Relaxed surfaces of La6HfPbO12 (R-3)

Miller indices refer to the conventional cell with roughly a = 10.2 Å, c = 11.6 Å. A slab's termination, or an adsorbate's site, needn't be the most stable one. Unless it was free, the lattice is the bulk crystal's, which may come from another functional.

A (10-11) slab (6 Hf, 36 La, 72 O and 6 Pb atoms), relaxed in r2SCAN+rVV10 with the first 54 atoms held:
120
Lattice="7.064 0 0 0.7928 14.1058 0 0 0 36.7613" pbc="T T F"
O 3.469 1.762 14.091
O 3.866 8.815 14.091
La 1.169 1.034 14.378
O 0.765 3.36 14.439
La 1.565 8.087 14.378
O 1.161 10.413 14.439
Pb 3.136 4.155 14.86
Pb 3.532 11.208 14.86
La 4.706 0.224 15.342
O 5.507 4.951 15.281
La 5.103 7.276 15.342
O 5.903 12.004 15.281
O 2.802 6.549 15.63
O 3.198 13.602 15.63
O 6.678 1.305 16.366
O 7.074 8.358 16.366
La 6.973 3.781 16.675
La 7.37 10.834 16.675
O 2.208 3.873 17.204
O 2.605 10.926 17.204
O 4.268 0.544 17.796
O 4.665 7.597 17.796
La 2.58 6.157 17.947
La 2.977 13.21 17.947
O 7.156 5.858 18.121
O 7.552 12.911 18.121
Hf 6.271 0.839 18.381
Hf 6.668 7.892 18.381
O 5.783 2.872 18.64
O 6.18 9.925 18.64
La 3.294 2.573 18.814
La 3.691 9.626 18.814
O 1.21 1.133 18.966
O 1.607 8.186 18.966
O 3.667 4.857 19.557
O 4.063 11.91 19.557
La 5.966 4.949 20.087
La 6.362 12.002 20.087
O 5.864 0.373 20.395
O 6.261 7.425 20.395
O 3.073 2.181 21.132
O 3.469 9.234 21.132
La 0.772 1.454 21.419
La 1.169 8.507 21.419
O 0.368 3.779 21.48
O 0.765 10.832 21.48
Pb 2.739 4.575 21.901
Pb 3.136 11.628 21.901
O 5.11 5.37 22.322
O 5.507 12.423 22.322
La 4.31 0.643 22.383
La 4.706 7.696 22.383
O 2.405 6.968 22.67
O 2.802 14.021 22.67
Pb 4.175 10.81 7.918
O 6.364 4.568 8.24
La 5.593 6.568 8.36
O 6.346 11.16 8.387
O 4.023 12.901 8.51
O 3.519 6.27 8.679
La 6.251 13.468 8.659
O 6.994 0.861 9.411
O 7.297 7.948 9.43
La 0.359 3.27 9.621
La 0.785 10.097 9.772
O 3.177 10.447 9.899
O 2.548 3.397 10.205
La 2.96 5.706 10.74
La 3.354 12.783 10.819
O 5.472 14.104 10.775
O 5.057 7.101 10.925
O 0.821 12.449 10.926
O 0.459 5.399 11.111
Hf 6.689 0.44 11.42
Hf 7.038 7.373 11.401
La 3.672 2.183 11.74
O 6.186 2.414 11.651
O 6.583 9.496 11.682
La 4.102 9.134 11.766
O 1.614 0.631 11.936
O 1.981 7.863 11.865
O 4.382 11.481 12.438
O 4.05 4.398 12.492
La 6.712 11.563 13.04
La 6.328 4.506 13.051
O 6.698 6.974 13.429
O 7.075 13.997 13.382
O 6.637 8.809 23.332
O 6.26 1.786 23.379
La 6.624 4.22 23.721
La 7.007 11.278 23.71
O 1.89 4.302 24.323
O 2.221 11.385 24.269
O 3.864 1.046 24.825
O 4.29 7.92 24.897
La 2.17 6.649 24.996
La 2.599 13.6 25.021
O 6.753 6.287 25.079
O 7.149 13.369 25.111
Hf 5.853 1.237 25.341
Hf 6.298 8.41 25.36
O 5.812 10.384 25.65
O 5.45 3.334 25.835
O 1.214 8.682 25.837
La 2.917 3 25.942
O 0.799 1.679 25.986
La 3.311 10.077 26.021
O 3.724 12.386 26.556
O 3.094 5.336 26.862
La 5.486 5.686 26.99
La 5.912 12.513 27.14
O 6.038 7.836 27.331
O 5.549 0.816 27.351
La 7.084 2.315 28.102
O 2.752 9.513 28.082
O 2.248 2.882 28.251
O 6.989 4.623 28.374
La 0.678 9.215 28.401
O 6.972 11.215 28.522
Pb 2.096 4.973 28.844

A (10-10) slab (6 Hf, 36 La, 72 O and 6 Pb atoms), relaxed in r2SCAN+rVV10 with the first 42 atoms held:
120
Lattice="10.2665 0 0 0 11.5283 0 0 0 33.2678" pbc="T T F"
O 5.749 1.277 13.593
O 9.651 6.408 13.747
O 4.091 10.251 13.839
O 1.402 3.01 14
La 1.56 5.333 14.211
O 9.399 0.832 14.308
La 9.295 10.038 14.55
La 7.664 2.353 14.812
O 7.403 4.675 14.844
O 6.791 10.251 14.906
Hf 5.133 0 15.152
Pb 5.133 5.764 15.152
O 3.475 1.277 15.398
O 2.864 6.853 15.46
La 2.602 9.175 15.492
La 0.971 1.49 15.754
O 0.868 10.696 15.996
La 8.707 6.196 16.093
O 8.865 8.518 16.305
O 6.176 1.277 16.465
O 0.616 5.12 16.557
O 4.518 10.251 16.711
O 9.224 2.566 16.803
O 6.535 6.853 16.963
La 6.693 9.175 17.174
O 4.266 4.675 17.272
La 4.162 2.353 17.514
La 2.531 6.196 17.776
O 2.269 8.518 17.807
O 1.658 2.566 17.869
Hf 0 3.843 18.116
Pb 0 9.607 18.116
O 8.609 5.12 18.362
O 7.997 10.696 18.424
La 7.735 1.49 18.455
La 6.105 5.333 18.718
O 6.001 3.01 18.96
La 3.574 10.038 19.057
O 3.732 0.832 19.268
O 1.042 5.12 19.429
O 5.749 8.963 19.52
O 9.651 2.566 19.675
O 3.97 2.639 8.158
O 9.283 4.458 8.446
La 1.229 9.2 8.421
O 10.053 10.822 8.381
O 0.255 7.127 8.463
La 9.041 2.268 8.668
La 8.083 6.377 8.936
O 6.807 2.704 9.24
O 7.337 8.514 9.203
Pb 5.242 9.487 9.299
Hf 5.015 3.741 9.369
La 2.634 1.404 9.51
O 2.839 10.591 9.501
O 3.442 5.124 9.604
La 1.009 5.248 9.616
O 0.78 2.789 9.776
La 8.701 10.12 10.19
O 6.212 5.344 10.314
O 8.749 0.907 10.569
O 0.601 9.037 10.709
O 4.462 2.614 10.89
O 9.241 6.318 10.946
O 6.313 10.693 10.876
O 4.355 8.567 11.181
La 6.622 1.49 11.315
La 4.146 6.217 11.526
O 2.265 0.831 11.849
La 2.544 10.054 11.831
O 1.656 6.412 11.883
Pb 10.228 1.984 12.154
Hf 0.023 7.656 12.189
O 8.591 8.975 12.448
O 7.969 3.035 12.53
La 7.691 5.34 12.501
La 6.132 9.164 12.781
O 5.975 6.895 13.052
La 3.533 2.362 13.168
O 3.728 4.677 13.334
O 1.059 8.935 13.508
O 4.074 6.436 19.76
O 1.405 10.694 19.934
La 1.601 1.481 20.1
O 9.425 8.476 20.216
La 9.268 6.207 20.487
O 7.431 0.808 20.738
O 6.809 6.396 20.82
La 7.709 10.031 20.767
Pb 5.172 1.859 21.114
Hf 5.11 7.715 21.079
O 2.868 3.012 21.419
La 2.589 5.317 21.436
O 3.478 8.959 21.384
La 0.987 9.154 21.742
La 8.778 2.353 21.953
O 0.779 6.804 22.087
O 6.159 9.053 22.322
O 0.671 1.228 22.378
O 9.086 4.678 22.392
O 4.532 6.334 22.558
O 6.651 2.936 22.699
O 9.188 10.027 22.954
La 6.699 5.251 23.078
O 4.353 1.054 23.492
La 4.124 10.123 23.652
O 1.692 10.247 23.664
La 2.499 2.439 23.758
O 2.295 4.78 23.767
Hf 0.119 0.102 23.899
O 8.593 1.139 24.028
Pb 10.158 5.884 23.969
O 8.062 6.857 24.065
La 7.317 8.994 24.332
La 6.359 1.575 24.6
La 3.904 6.171 24.847
O 4.878 8.244 24.805
O 6.117 10.913 24.822
O 5.346 4.549 24.886
O 1.164 1.204 25.11
